Relaxed structures from a DFT study of an adlayer of atomic N on Ir(111)

They can include metastable forms and reference structures, such as a clean host or a free molecule. Learned potentials proposed many of the starting structures, and made any amorphous part.

A slab (Ir96N12), relaxed in rev-vdW-DF2 with the first 64 atoms held:
108
Lattice="10.9144 0 0 -5.4572 9.4522 0 0 0 27.5" pbc="T T F"
Ir 1.364 0.788 6
Ir 4.093 0.788 6
Ir 6.822 0.788 6
Ir 9.55 0.788 6
Ir 0 3.151 6
Ir 2.729 3.151 6
Ir 5.457 3.151 6
Ir 8.186 3.151 6
Ir -1.364 5.514 6
Ir 1.364 5.514 6
Ir 4.093 5.514 6
Ir 6.822 5.514 6
Ir -2.729 7.877 6
Ir 0 7.877 6
Ir 2.729 7.877 6
Ir 5.457 7.877 6
Ir 0 0 8.228
Ir 2.729 0 8.228
Ir 5.457 0 8.228
Ir 8.186 0 8.228
Ir -1.364 2.363 8.228
Ir 1.364 2.363 8.228
Ir 4.093 2.363 8.228
Ir 6.822 2.363 8.228
Ir -2.729 4.726 8.228
Ir 0 4.726 8.228
Ir 2.729 4.726 8.228
Ir 5.457 4.726 8.228
Ir -4.093 7.089 8.228
Ir -1.364 7.089 8.228
Ir 1.364 7.089 8.228
Ir 4.093 7.089 8.228
Ir 0 1.575 10.456
Ir 2.729 1.575 10.456
Ir 5.457 1.575 10.456
Ir 8.186 1.575 10.456
Ir -1.364 3.938 10.456
Ir 1.364 3.938 10.456
Ir 4.093 3.938 10.456
Ir 6.822 3.938 10.456
Ir -2.729 6.301 10.456
Ir 0 6.301 10.456
Ir 2.729 6.301 10.456
Ir 5.457 6.301 10.456
Ir -4.093 8.665 10.456
Ir -1.364 8.665 10.456
Ir 1.364 8.665 10.456
Ir 4.093 8.665 10.456
Ir 1.364 0.788 12.684
Ir 4.093 0.788 12.684
Ir 6.822 0.788 12.684
Ir 9.55 0.788 12.684
Ir 0 3.151 12.684
Ir 2.729 3.151 12.684
Ir 5.457 3.151 12.684
Ir 8.186 3.151 12.684
Ir -1.364 5.514 12.684
Ir 1.364 5.514 12.684
Ir 4.093 5.514 12.684
Ir 6.822 5.514 12.684
Ir -2.729 7.877 12.684
Ir 0 7.877 12.684
Ir 2.729 7.877 12.684
Ir 5.457 7.877 12.684
Ir 5.451 0.004 14.908
Ir 8.19 0.011 14.904
Ir -1.36 2.363 14.861
Ir 1.367 2.361 14.949
Ir 4.104 2.361 14.889
Ir 6.817 2.36 14.876
Ir 0.002 4.722 14.861
Ir 2.736 4.718 14.871
Ir 5.456 4.715 14.871
Ir -4.084 7.096 14.871
Ir -1.364 7.094 14.876
Ir 1.357 7.08 14.904
Ir 4.104 7.083 14.916
Ir -2.721 9.444 14.889
Ir -5.446 9.45 14.871
Ir -2.725 4.724 14.958
Ir 5.459 6.3 17.144
Ir 0.019 1.577 17.197
Ir 2.715 1.583 17.169
Ir 8.214 1.565 17.173
Ir -1.351 3.93 17.189
Ir 1.373 3.921 17.197
Ir 6.863 3.943 17.224
Ir 4.083 3.955 17.232
Ir -2.712 6.263 17.224
Ir 0.023 6.282 17.173
Ir 2.726 6.349 17.238
Ir 1.424 8.63 17.184
Ir 4.05 8.643 17.238
Ir -4.113 8.664 17.232
Ir 5.492 1.55 17.298
Ir -1.326 8.646 17.298
N 10.835 0.011 18.422
N 2.71 0.054 18.435
N -1.35 2.357 18.395
N 4.037 2.351 18.435
N 6.921 2.379 18.421
N 0.013 4.717 18.394
N 2.679 4.789 18.422
N 5.5 4.77 18.395
N -1.329 6.995 18.421
N 6.805 7.03 18.395
N 2.736 7.872 18.525
N 0.124 9.38 18.478

A slab (Ir96N12), relaxed in rev-vdW-DF2 with the first 64 atoms held:
108
Lattice="10.9144 0 0 -5.4572 9.4522 0 0 0 27.5" pbc="T T F"
Ir 1.364 0.788 6
Ir 4.093 0.788 6
Ir 6.822 0.788 6
Ir 9.55 0.788 6
Ir 0 3.151 6
Ir 2.729 3.151 6
Ir 5.457 3.151 6
Ir 8.186 3.151 6
Ir -1.364 5.514 6
Ir 1.364 5.514 6
Ir 4.093 5.514 6
Ir 6.822 5.514 6
Ir -2.729 7.877 6
Ir 0 7.877 6
Ir 2.729 7.877 6
Ir 5.457 7.877 6
Ir 0 0 8.228
Ir 2.729 0 8.228
Ir 5.457 0 8.228
Ir 8.186 0 8.228
Ir -1.364 2.363 8.228
Ir 1.364 2.363 8.228
Ir 4.093 2.363 8.228
Ir 6.822 2.363 8.228
Ir -2.729 4.726 8.228
Ir 0 4.726 8.228
Ir 2.729 4.726 8.228
Ir 5.457 4.726 8.228
Ir -4.093 7.089 8.228
Ir -1.364 7.089 8.228
Ir 1.364 7.089 8.228
Ir 4.093 7.089 8.228
Ir 0 1.575 10.456
Ir 2.729 1.575 10.456
Ir 5.457 1.575 10.456
Ir 8.186 1.575 10.456
Ir -1.364 3.938 10.456
Ir 1.364 3.938 10.456
Ir 4.093 3.938 10.456
Ir 6.822 3.938 10.456
Ir -2.729 6.301 10.456
Ir 0 6.301 10.456
Ir 2.729 6.301 10.456
Ir 5.457 6.301 10.456
Ir -4.093 8.665 10.456
Ir -1.364 8.665 10.456
Ir 1.364 8.665 10.456
Ir 4.093 8.665 10.456
Ir 1.364 0.788 12.684
Ir 4.093 0.788 12.684
Ir 6.822 0.788 12.684
Ir 9.55 0.788 12.684
Ir 0 3.151 12.684
Ir 2.729 3.151 12.684
Ir 5.457 3.151 12.684
Ir 8.186 3.151 12.684
Ir -1.364 5.514 12.684
Ir 1.364 5.514 12.684
Ir 4.093 5.514 12.684
Ir 6.822 5.514 12.684
Ir -2.729 7.877 12.684
Ir 0 7.877 12.684
Ir 2.729 7.877 12.684
Ir 5.457 7.877 12.684
Ir -1.357 2.361 14.868
Ir 1.36 2.359 14.869
Ir 4.1 2.361 14.867
Ir 6.817 2.359 14.87
Ir -2.722 4.723 14.946
Ir 0.004 4.722 14.883
Ir 2.735 4.723 14.946
Ir 5.462 4.722 14.883
Ir -1.357 7.087 14.868
Ir 1.36 7.085 14.869
Ir 4.1 7.087 14.867
Ir 6.817 7.085 14.869
Ir -5.453 9.448 14.883
Ir -2.722 9.449 14.946
Ir 0.004 9.448 14.883
Ir 2.735 9.449 14.946
Ir 2.736 1.563 17.142
Ir 8.194 1.563 17.142
Ir -2.721 6.289 17.142
Ir 2.736 6.289 17.142
Ir -1.383 3.938 17.225
Ir 1.4 3.945 17.23
Ir 4.075 3.938 17.225
Ir 6.858 3.945 17.23
Ir -4.057 8.671 17.23
Ir -1.383 8.664 17.225
Ir 1.401 8.671 17.23
Ir 4.074 8.664 17.225
Ir 0.009 1.565 17.255
Ir 5.466 1.565 17.255
Ir 0.009 6.291 17.255
Ir 5.466 6.291 17.255
N 1.431 2.372 18.419
N 4.033 2.366 18.422
N 6.888 2.372 18.419
N 9.491 2.366 18.422
N -0.003 4.682 18.426
N 5.455 4.682 18.426
N -4.026 7.098 18.42
N -1.424 7.092 18.422
N 1.431 7.098 18.42
N 4.033 7.092 18.422
N -0.002 9.409 18.426
N 5.455 9.408 18.426

A slab (Ir96N12), relaxed in rev-vdW-DF2 with the first 64 atoms held:
108
Lattice="10.9144 0 0 -5.4572 9.4522 0 0 0 27.5" pbc="T T F"
Ir 1.364 0.788 6
Ir 4.093 0.788 6
Ir 6.822 0.788 6
Ir 9.55 0.788 6
Ir 0 3.151 6
Ir 2.729 3.151 6
Ir 5.457 3.151 6
Ir 8.186 3.151 6
Ir -1.364 5.514 6
Ir 1.364 5.514 6
Ir 4.093 5.514 6
Ir 6.822 5.514 6
Ir -2.729 7.877 6
Ir 0 7.877 6
Ir 2.729 7.877 6
Ir 5.457 7.877 6
Ir 0 0 8.228
Ir 2.729 0 8.228
Ir 5.457 0 8.228
Ir 8.186 0 8.228
Ir -1.364 2.363 8.228
Ir 1.364 2.363 8.228
Ir 4.093 2.363 8.228
Ir 6.822 2.363 8.228
Ir -2.729 4.726 8.228
Ir 0 4.726 8.228
Ir 2.729 4.726 8.228
Ir 5.457 4.726 8.228
Ir -4.093 7.089 8.228
Ir -1.364 7.089 8.228
Ir 1.364 7.089 8.228
Ir 4.093 7.089 8.228
Ir 0 1.575 10.456
Ir 2.729 1.575 10.456
Ir 5.457 1.575 10.456
Ir 8.186 1.575 10.456
Ir -1.364 3.938 10.456
Ir 1.364 3.938 10.456
Ir 4.093 3.938 10.456
Ir 6.822 3.938 10.456
Ir -2.729 6.301 10.456
Ir 0 6.301 10.456
Ir 2.729 6.301 10.456
Ir 5.457 6.301 10.456
Ir -4.093 8.665 10.456
Ir -1.364 8.665 10.456
Ir 1.364 8.665 10.456
Ir 4.093 8.665 10.456
Ir 1.364 0.788 12.684
Ir 4.093 0.788 12.684
Ir 6.822 0.788 12.684
Ir 9.55 0.788 12.684
Ir 0 3.151 12.684
Ir 2.729 3.151 12.684
Ir 5.457 3.151 12.684
Ir 8.186 3.151 12.684
Ir -1.364 5.514 12.684
Ir 1.364 5.514 12.684
Ir 4.093 5.514 12.684
Ir 6.822 5.514 12.684
Ir -2.729 7.877 12.684
Ir 0 7.877 12.684
Ir 2.729 7.877 12.684
Ir 5.457 7.877 12.684
Ir 0.003 0 14.861
Ir 8.184 0 14.889
Ir -1.353 2.382 14.914
Ir 1.372 2.369 14.881
Ir 4.101 2.366 14.887
Ir 6.819 2.365 14.884
Ir -2.729 4.736 14.89
Ir 0.004 4.728 14.868
Ir 2.733 4.713 14.891
Ir 5.463 4.721 14.894
Ir -4.086 7.088 14.878
Ir -1.369 7.086 14.882
Ir 1.354 7.074 14.911
Ir 4.107 7.08 14.912
Ir -2.726 9.45 14.95
Ir 0.002 9.451 14.872
Ir 8.241 1.564 17.113
Ir 2.731 1.539 17.198
Ir 5.495 1.52 17.227
Ir -0.03 1.569 17.166
Ir -1.347 3.907 17.196
Ir 1.385 3.941 17.243
Ir 0.017 6.299 17.21
Ir 5.448 6.329 17.193
Ir 2.741 6.357 17.201
Ir 1.401 8.618 17.224
Ir -4.109 8.703 17.196
Ir -1.347 8.671 17.175
Ir 4.043 8.664 17.228
Ir 4.09 3.945 17.256
Ir 6.834 3.929 17.256
Ir -2.724 6.338 17.302
N 10.848 0.014 18.416
N 1.338 2.296 18.405
N 4.074 2.303 18.422
N 6.996 2.253 18.377
N -2.67 4.682 18.446
N -0.022 4.742 18.417
N 5.451 4.804 18.434
N -1.297 7.149 18.432
N 6.757 7.168 18.423
N 0.043 9.372 18.441
N 2.726 4.839 18.456
N 2.74 7.875 18.519

A slab (Ir96N12), relaxed in rev-vdW-DF2 with the first 64 atoms held:
108
Lattice="10.9144 0 0 -5.4572 9.4522 0 0 0 27.5" pbc="T T F"
Ir 1.364 0.788 6
Ir 4.093 0.788 6
Ir 6.822 0.788 6
Ir 9.55 0.788 6
Ir 0 3.151 6
Ir 2.729 3.151 6
Ir 5.457 3.151 6
Ir 8.186 3.151 6
Ir -1.364 5.514 6
Ir 1.364 5.514 6
Ir 4.093 5.514 6
Ir 6.822 5.514 6
Ir -2.729 7.877 6
Ir 0 7.877 6
Ir 2.729 7.877 6
Ir 5.457 7.877 6
Ir 0 0 8.228
Ir 2.729 0 8.228
Ir 5.457 0 8.228
Ir 8.186 0 8.228
Ir -1.364 2.363 8.228
Ir 1.364 2.363 8.228
Ir 4.093 2.363 8.228
Ir 6.822 2.363 8.228
Ir -2.729 4.726 8.228
Ir 0 4.726 8.228
Ir 2.729 4.726 8.228
Ir 5.457 4.726 8.228
Ir -4.093 7.089 8.228
Ir -1.364 7.089 8.228
Ir 1.364 7.089 8.228
Ir 4.093 7.089 8.228
Ir 0 1.575 10.456
Ir 2.729 1.575 10.456
Ir 5.457 1.575 10.456
Ir 8.186 1.575 10.456
Ir -1.364 3.938 10.456
Ir 1.364 3.938 10.456
Ir 4.093 3.938 10.456
Ir 6.822 3.938 10.456
Ir -2.729 6.301 10.456
Ir 0 6.301 10.456
Ir 2.729 6.301 10.456
Ir 5.457 6.301 10.456
Ir -4.093 8.665 10.456
Ir -1.364 8.665 10.456
Ir 1.364 8.665 10.456
Ir 4.093 8.665 10.456
Ir 1.364 0.788 12.684
Ir 4.093 0.788 12.684
Ir 6.822 0.788 12.684
Ir 9.55 0.788 12.684
Ir 0 3.151 12.684
Ir 2.729 3.151 12.684
Ir 5.457 3.151 12.684
Ir 8.186 3.151 12.684
Ir -1.364 5.514 12.684
Ir 1.364 5.514 12.684
Ir 4.093 5.514 12.684
Ir 6.822 5.514 12.684
Ir -2.729 7.877 12.684
Ir 0 7.877 12.684
Ir 2.729 7.877 12.684
Ir 5.457 7.877 12.684
Ir 0.003 0.008 14.873
Ir 2.733 0.005 14.939
Ir 5.462 0.01 14.881
Ir 8.192 0.004 14.871
Ir -1.36 2.357 14.897
Ir 1.363 2.372 14.898
Ir 4.101 2.372 14.89
Ir 6.823 2.355 14.889
Ir 0.003 4.718 14.875
Ir 2.729 4.715 14.889
Ir 5.457 4.718 14.883
Ir 8.189 4.718 14.948
Ir -4.086 7.087 14.854
Ir -1.363 7.088 14.855
Ir 1.356 7.086 14.919
Ir 4.11 7.087 14.919
Ir 2.741 6.336 17.114
Ir 2.731 1.545 17.173
Ir -1.378 3.961 17.201
Ir 6.855 3.965 17.199
Ir -2.72 6.288 17.194
Ir 0.006 6.321 17.171
Ir 5.47 6.32 17.17
Ir 1.362 8.597 17.201
Ir 4.1 8.596 17.205
Ir -4.062 8.662 17.174
Ir -1.38 8.66 17.175
Ir 8.192 1.542 17.267
Ir 0.007 1.559 17.268
Ir 5.462 1.563 17.27
Ir 1.372 3.962 17.304
Ir 4.106 3.96 17.304
N -1.378 2.429 18.448
N 6.841 2.432 18.444
N -0.057 4.794 18.425
N 5.522 4.797 18.431
N 2.736 4.953 18.438
N -4.078 7.093 18.39
N -1.367 7.092 18.392
N 2.726 9.319 18.419
N -0.016 9.372 18.42
N 5.472 9.364 18.413
N 1.42 2.324 18.458
N 4.033 2.317 18.454

A slab (Ir96N14), relaxed in rev-vdW-DF2 with the first 64 atoms held:
110
Lattice="10.9144 0 0 -5.4572 9.4522 0 0 0 27.5" pbc="T T F"
Ir 1.364 0.788 6
Ir 4.093 0.788 6
Ir 6.822 0.788 6
Ir 9.55 0.788 6
Ir 0 3.151 6
Ir 2.729 3.151 6
Ir 5.457 3.151 6
Ir 8.186 3.151 6
Ir -1.364 5.514 6
Ir 1.364 5.514 6
Ir 4.093 5.514 6
Ir 6.822 5.514 6
Ir -2.729 7.877 6
Ir 0 7.877 6
Ir 2.729 7.877 6
Ir 5.457 7.877 6
Ir 0 0 8.228
Ir 2.729 0 8.228
Ir 5.457 0 8.228
Ir 8.186 0 8.228
Ir -1.364 2.363 8.228
Ir 1.364 2.363 8.228
Ir 4.093 2.363 8.228
Ir 6.822 2.363 8.228
Ir -2.729 4.726 8.228
Ir 0 4.726 8.228
Ir 2.729 4.726 8.228
Ir 5.457 4.726 8.228
Ir -4.093 7.089 8.228
Ir -1.364 7.089 8.228
Ir 1.364 7.089 8.228
Ir 4.093 7.089 8.228
Ir 0 1.575 10.456
Ir 2.729 1.575 10.456
Ir 5.457 1.575 10.456
Ir 8.186 1.575 10.456
Ir -1.364 3.938 10.456
Ir 1.364 3.938 10.456
Ir 4.093 3.938 10.456
Ir 6.822 3.938 10.456
Ir -2.729 6.301 10.456
Ir 0 6.301 10.456
Ir 2.729 6.301 10.456
Ir 5.457 6.301 10.456
Ir -4.093 8.665 10.456
Ir -1.364 8.665 10.456
Ir 1.364 8.665 10.456
Ir 4.093 8.665 10.456
Ir 1.364 0.788 12.684
Ir 4.093 0.788 12.684
Ir 6.822 0.788 12.684
Ir 9.55 0.788 12.684
Ir 0 3.151 12.684
Ir 2.729 3.151 12.684
Ir 5.457 3.151 12.684
Ir 8.186 3.151 12.684
Ir -1.364 5.514 12.684
Ir 1.364 5.514 12.684
Ir 4.093 5.514 12.684
Ir 6.822 5.514 12.684
Ir -2.729 7.877 12.684
Ir 0 7.877 12.684
Ir 2.729 7.877 12.684
Ir 5.457 7.877 12.684
Ir 0.012 0.006 14.883
Ir 5.452 0.003 14.888
Ir 8.191 0.014 14.9
Ir -1.363 2.374 14.885
Ir 1.364 2.363 14.905
Ir 4.1 2.363 14.9
Ir 6.823 2.373 14.886
Ir -2.728 4.726 14.906
Ir -0.009 4.72 14.885
Ir 2.73 4.713 14.883
Ir 5.464 4.72 14.884
Ir -4.084 7.086 14.884
Ir -1.372 7.083 14.886
Ir 1.354 7.078 14.9
Ir 4.103 7.083 14.904
Ir -2.726 9.446 14.9
Ir -0.014 1.539 17.231
Ir 5.484 1.537 17.229
Ir 8.193 1.541 17.16
Ir 2.734 1.572 17.216
Ir 1.389 3.969 17.231
Ir 4.08 3.969 17.219
Ir 0.033 6.312 17.16
Ir 5.436 6.314 17.158
Ir 2.732 6.367 17.196
Ir 1.43 8.627 17.178
Ir 4.038 8.628 17.196
Ir -4.126 8.66 17.219
Ir -1.318 8.66 17.229
Ir -1.34 3.925 17.285
Ir 6.816 3.924 17.295
Ir -2.719 6.313 17.294
N 6.88 2.283 18.446
N 9.495 2.284 18.447
N 1.353 2.37 18.448
N 4.109 2.371 18.442
N 0.041 4.814 18.447
N 5.423 4.809 18.441
N -1.265 7.078 18.446
N 6.732 7.078 18.441
N -2.727 9.434 18.442
N -2.721 4.722 18.497
N 2.733 4.855 18.458
N 2.732 7.875 18.536
N 0.117 9.385 18.458
N 5.348 9.384 18.458

A slab (Ir96N14), relaxed in rev-vdW-DF2 with the first 64 atoms held:
110
Lattice="10.9144 0 0 -5.4572 9.4522 0 0 0 27.5" pbc="T T F"
Ir 1.364 0.788 6
Ir 4.093 0.788 6
Ir 6.822 0.788 6
Ir 9.55 0.788 6
Ir 0 3.151 6
Ir 2.729 3.151 6
Ir 5.457 3.151 6
Ir 8.186 3.151 6
Ir -1.364 5.514 6
Ir 1.364 5.514 6
Ir 4.093 5.514 6
Ir 6.822 5.514 6
Ir -2.729 7.877 6
Ir 0 7.877 6
Ir 2.729 7.877 6
Ir 5.457 7.877 6
Ir 0 0 8.228
Ir 2.729 0 8.228
Ir 5.457 0 8.228
Ir 8.186 0 8.228
Ir -1.364 2.363 8.228
Ir 1.364 2.363 8.228
Ir 4.093 2.363 8.228
Ir 6.822 2.363 8.228
Ir -2.729 4.726 8.228
Ir 0 4.726 8.228
Ir 2.729 4.726 8.228
Ir 5.457 4.726 8.228
Ir -4.093 7.089 8.228
Ir -1.364 7.089 8.228
Ir 1.364 7.089 8.228
Ir 4.093 7.089 8.228
Ir 0 1.575 10.456
Ir 2.729 1.575 10.456
Ir 5.457 1.575 10.456
Ir 8.186 1.575 10.456
Ir -1.364 3.938 10.456
Ir 1.364 3.938 10.456
Ir 4.093 3.938 10.456
Ir 6.822 3.938 10.456
Ir -2.729 6.301 10.456
Ir 0 6.301 10.456
Ir 2.729 6.301 10.456
Ir 5.457 6.301 10.456
Ir -4.093 8.665 10.456
Ir -1.364 8.665 10.456
Ir 1.364 8.665 10.456
Ir 4.093 8.665 10.456
Ir 1.364 0.788 12.684
Ir 4.093 0.788 12.684
Ir 6.822 0.788 12.684
Ir 9.55 0.788 12.684
Ir 0 3.151 12.684
Ir 2.729 3.151 12.684
Ir 5.457 3.151 12.684
Ir 8.186 3.151 12.684
Ir -1.364 5.514 12.684
Ir 1.364 5.514 12.684
Ir 4.093 5.514 12.684
Ir 6.822 5.514 12.684
Ir -2.729 7.877 12.684
Ir 0 7.877 12.684
Ir 2.729 7.877 12.684
Ir 5.457 7.877 12.684
Ir 8.196 0 14.865
Ir -1.359 2.363 14.892
Ir 1.369 2.359 14.902
Ir 4.093 2.359 14.887
Ir 6.826 2.362 14.939
Ir -2.727 4.733 14.882
Ir -0.003 4.718 14.877
Ir 2.737 4.719 14.878
Ir 5.46 4.732 14.885
Ir -4.09 7.087 14.907
Ir -1.371 7.088 14.893
Ir 1.369 7.087 14.929
Ir 4.104 7.088 14.889
Ir -5.453 9.449 14.899
Ir -2.727 9.449 14.899
Ir -0.005 9.451 14.865
Ir 5.506 1.576 17.192
Ir 8.153 1.573 17.192
Ir -1.367 3.935 17.234
Ir 4.109 3.931 17.23
Ir 6.83 3.903 17.166
Ir 1.37 3.956 17.201
Ir 0.039 6.321 17.17
Ir 2.701 6.315 17.168
Ir 1.368 8.644 17.15
Ir -4.09 8.664 17.224
Ir -1.329 8.659 17.231
Ir 4.066 8.657 17.235
Ir -0.015 1.58 17.253
Ir 2.749 1.576 17.259
Ir -2.712 6.291 17.29
Ir 5.449 6.291 17.289
N 5.537 0.016 18.426
N 8.107 0.014 18.427
N 4.18 2.341 18.445
N 0.017 4.796 18.433
N 2.718 4.788 18.434
N 9.463 2.345 18.45
N 1.363 2.387 18.458
N 5.513 4.659 18.457
N 8.135 4.659 18.461
N -4.091 7.096 18.485
N -1.272 7.074 18.462
N 3.997 7.07 18.46
N -2.709 9.438 18.467
N 5.439 9.443 18.464

A slab (Ir96N14), relaxed in rev-vdW-DF2 with the first 64 atoms held:
110
Lattice="10.9144 0 0 -5.4572 9.4522 0 0 0 27.5" pbc="T T F"
Ir 1.364 0.788 6
Ir 4.093 0.788 6
Ir 6.822 0.788 6
Ir 9.55 0.788 6
Ir 0 3.151 6
Ir 2.729 3.151 6
Ir 5.457 3.151 6
Ir 8.186 3.151 6
Ir -1.364 5.514 6
Ir 1.364 5.514 6
Ir 4.093 5.514 6
Ir 6.822 5.514 6
Ir -2.729 7.877 6
Ir 0 7.877 6
Ir 2.729 7.877 6
Ir 5.457 7.877 6
Ir 0 0 8.228
Ir 2.729 0 8.228
Ir 5.457 0 8.228
Ir 8.186 0 8.228
Ir -1.364 2.363 8.228
Ir 1.364 2.363 8.228
Ir 4.093 2.363 8.228
Ir 6.822 2.363 8.228
Ir -2.729 4.726 8.228
Ir 0 4.726 8.228
Ir 2.729 4.726 8.228
Ir 5.457 4.726 8.228
Ir -4.093 7.089 8.228
Ir -1.364 7.089 8.228
Ir 1.364 7.089 8.228
Ir 4.093 7.089 8.228
Ir 0 1.575 10.456
Ir 2.729 1.575 10.456
Ir 5.457 1.575 10.456
Ir 8.186 1.575 10.456
Ir -1.364 3.938 10.456
Ir 1.364 3.938 10.456
Ir 4.093 3.938 10.456
Ir 6.822 3.938 10.456
Ir -2.729 6.301 10.456
Ir 0 6.301 10.456
Ir 2.729 6.301 10.456
Ir 5.457 6.301 10.456
Ir -4.093 8.665 10.456
Ir -1.364 8.665 10.456
Ir 1.364 8.665 10.456
Ir 4.093 8.665 10.456
Ir 1.364 0.788 12.684
Ir 4.093 0.788 12.684
Ir 6.822 0.788 12.684
Ir 9.55 0.788 12.684
Ir 0 3.151 12.684
Ir 2.729 3.151 12.684
Ir 5.457 3.151 12.684
Ir 8.186 3.151 12.684
Ir -1.364 5.514 12.684
Ir 1.364 5.514 12.684
Ir 4.093 5.514 12.684
Ir 6.822 5.514 12.684
Ir -2.729 7.877 12.684
Ir 0 7.877 12.684
Ir 2.729 7.877 12.684
Ir 5.457 7.877 12.684
Ir 0.004 0.009 14.882
Ir 2.732 -0.001 14.895
Ir 5.459 0.008 14.885
Ir 8.19 0.006 14.866
Ir 1.362 2.364 14.905
Ir 4.101 2.365 14.902
Ir 6.829 2.362 14.906
Ir 9.547 2.363 14.911
Ir -0.009 4.716 14.879
Ir 2.728 4.717 14.877
Ir 5.468 4.718 14.883
Ir 8.187 4.721 14.905
Ir -4.082 7.085 14.881
Ir -1.37 7.084 14.881
Ir 1.354 7.084 14.909
Ir 4.11 7.086 14.909
Ir 2.736 6.345 17.106
Ir 2.731 1.585 17.221
Ir 1.377 3.975 17.231
Ir 4.096 3.971 17.232
Ir 0.034 6.32 17.166
Ir 5.434 6.318 17.163
Ir 1.385 8.596 17.174
Ir 4.08 8.597 17.18
Ir -4.104 8.657 17.205
Ir -1.34 8.658 17.207
Ir 8.19 1.521 17.279
Ir 0 1.557 17.26
Ir 5.467 1.559 17.258
Ir -1.352 3.934 17.258
Ir 6.825 3.935 17.258
Ir -2.722 6.312 17.28
N 0.033 4.814 18.448
N 5.435 4.812 18.449
N 2.734 4.939 18.411
N -1.282 7.081 18.446
N 6.742 7.079 18.444
N -2.728 9.443 18.443
N 0.065 9.384 18.447
N 5.395 9.381 18.445
N 6.824 2.349 18.488
N 1.37 2.389 18.463
N 4.088 2.386 18.462
N 9.551 2.35 18.489
N -2.723 4.727 18.489
N 2.728 9.297 18.453

A slab (Ir96N14), relaxed in rev-vdW-DF2 with the first 64 atoms held:
110
Lattice="10.9144 0 0 -5.4572 9.4522 0 0 0 27.5" pbc="T T F"
Ir 1.364 0.788 6
Ir 4.093 0.788 6
Ir 6.822 0.788 6
Ir 9.55 0.788 6
Ir 0 3.151 6
Ir 2.729 3.151 6
Ir 5.457 3.151 6
Ir 8.186 3.151 6
Ir -1.364 5.514 6
Ir 1.364 5.514 6
Ir 4.093 5.514 6
Ir 6.822 5.514 6
Ir -2.729 7.877 6
Ir 0 7.877 6
Ir 2.729 7.877 6
Ir 5.457 7.877 6
Ir 0 0 8.228
Ir 2.729 0 8.228
Ir 5.457 0 8.228
Ir 8.186 0 8.228
Ir -1.364 2.363 8.228
Ir 1.364 2.363 8.228
Ir 4.093 2.363 8.228
Ir 6.822 2.363 8.228
Ir -2.729 4.726 8.228
Ir 0 4.726 8.228
Ir 2.729 4.726 8.228
Ir 5.457 4.726 8.228
Ir -4.093 7.089 8.228
Ir -1.364 7.089 8.228
Ir 1.364 7.089 8.228
Ir 4.093 7.089 8.228
Ir 0 1.575 10.456
Ir 2.729 1.575 10.456
Ir 5.457 1.575 10.456
Ir 8.186 1.575 10.456
Ir -1.364 3.938 10.456
Ir 1.364 3.938 10.456
Ir 4.093 3.938 10.456
Ir 6.822 3.938 10.456
Ir -2.729 6.301 10.456
Ir 0 6.301 10.456
Ir 2.729 6.301 10.456
Ir 5.457 6.301 10.456
Ir -4.093 8.665 10.456
Ir -1.364 8.665 10.456
Ir 1.364 8.665 10.456
Ir 4.093 8.665 10.456
Ir 1.364 0.788 12.684
Ir 4.093 0.788 12.684
Ir 6.822 0.788 12.684
Ir 9.55 0.788 12.684
Ir 0 3.151 12.684
Ir 2.729 3.151 12.684
Ir 5.457 3.151 12.684
Ir 8.186 3.151 12.684
Ir -1.364 5.514 12.684
Ir 1.364 5.514 12.684
Ir 4.093 5.514 12.684
Ir 6.822 5.514 12.684
Ir -2.729 7.877 12.684
Ir 0 7.877 12.684
Ir 2.729 7.877 12.684
Ir 5.457 7.877 12.684
Ir -1.362 2.363 14.858
Ir 1.365 2.367 14.892
Ir 4.096 2.361 14.901
Ir 6.827 2.365 14.893
Ir -2.725 4.728 14.905
Ir -0.003 4.728 14.915
Ir 2.726 4.723 14.892
Ir 5.462 4.724 14.892
Ir -4.094 7.09 14.861
Ir -1.364 7.086 14.905
Ir 1.366 7.087 14.858
Ir 4.095 7.099 14.911
Ir -2.724 9.449 14.892
Ir 0.001 9.447 14.893
Ir 2.747 9.442 14.915
Ir 5.45 9.446 14.911
Ir -0.033 1.507 17.143
Ir 8.233 1.502 17.139
Ir 2.771 6.364 17.144
Ir 5.422 6.366 17.14
Ir -4.166 8.663 17.14
Ir 1.452 8.66 17.138
Ir 2.71 1.559 17.202
Ir 5.493 1.555 17.197
Ir 4.097 3.963 17.202
Ir 0.022 6.313 17.25
Ir -1.363 3.914 17.25
Ir 1.382 3.928 17.305
Ir 6.812 3.922 17.308
Ir -2.745 6.311 17.254
Ir -1.355 8.681 17.309
Ir 4.099 8.661 17.837
N 1.29 2.276 18.435
N 6.903 2.276 18.429
N 9.551 2.257 18.418
N 4.097 2.361 18.416
N 2.766 4.834 18.435
N 5.429 4.835 18.427
N 1.456 7.142 18.417
N 6.732 7.141 18.418
N -2.838 9.422 18.427
N 0.116 9.425 18.429
N -2.722 4.727 18.489
N -0.005 4.729 18.485
N -1.362 7.083 18.488
N 4.097 8.663 19.484
